Relaxed structures: P63/mmc Cd(0001) on P63mc AlN(10-10)

2 cells of Cd(0001) on 1 of AlN(10-10), with [11-20] along [1-210]; the film is strained by +4.0% and −3.7% in the plane and +0.3% along its normal. The learned potential PET-MAD placed the film on the substrate, for up to three pairs of terminations. DFT then relaxed up to 6 Å on each side of the interface, with the rest of the substrate held and the rest of the film rigid, and the same atoms of each slab alone.

The interface (Al14Cd10N14), relaxed in r2SCAN+rVV10:
38
Lattice="3.1016 0 0 0 4.9718 0 0 0 44.8" pbc="T T F"
N 3.1 3.088 7.163
Al 3.099 4.838 7.359
Al 1.55 2.504 7.929
N 1.548 0.605 7.992
N 1.55 3.065 9.803
Al 1.55 4.949 9.838
N 3.1 0.586 10.689
Al 3.1 2.49 10.685
N 0 3.066 12.483
Al 0 4.963 12.483
N 1.551 0.58 13.379
Al 1.551 2.478 13.379
N 1.551 3.066 15.169
Al 1.551 4.963 15.169
N 0 0.58 16.065
Al 0 2.478 16.065
N 0 3.066 17.855
Al 0 4.963 17.855
N 1.551 0.58 18.751
Al 1.551 2.478 18.751
N 1.551 3.066 20.548
Al 1.551 4.966 20.544
N 0 0.579 21.426
Al 0 2.47 21.436
Al 0 0.004 23.239
N 0 3.082 23.248
N 1.551 0.606 24.046
Al 1.551 2.44 24.085
Cd 1.552 0.088 26.261
Cd 0.001 2.638 26.852
Cd 0.002 0.392 28.942
Cd 1.552 2.906 29.579
Cd 0.002 2.133 32.17
Cd 1.552 4.619 32.17
Cd 0.002 0.519 34.897
Cd 1.553 3.005 34.897
Cd 3.097 2.089 37.711
Cd 1.546 4.575 37.711

The strained slab of P63/mmc Cd(0001) alone (Cd10), relaxed in r2SCAN+rVV10:
10
Lattice="3.1016 0 0 0 4.9718 0 0 0 25.6" pbc="T T F"
Cd 0.003 1.976 7.337
Cd 1.554 4.462 7.326
Cd 0.005 0.382 10.085
Cd 1.556 2.869 10.08
Cd 0.008 2.012 12.799
Cd 1.559 4.498 12.799
Cd 0.008 0.398 15.526
Cd 1.559 2.884 15.526
Cd 0.001 1.968 18.34
Cd 1.552 4.454 18.34
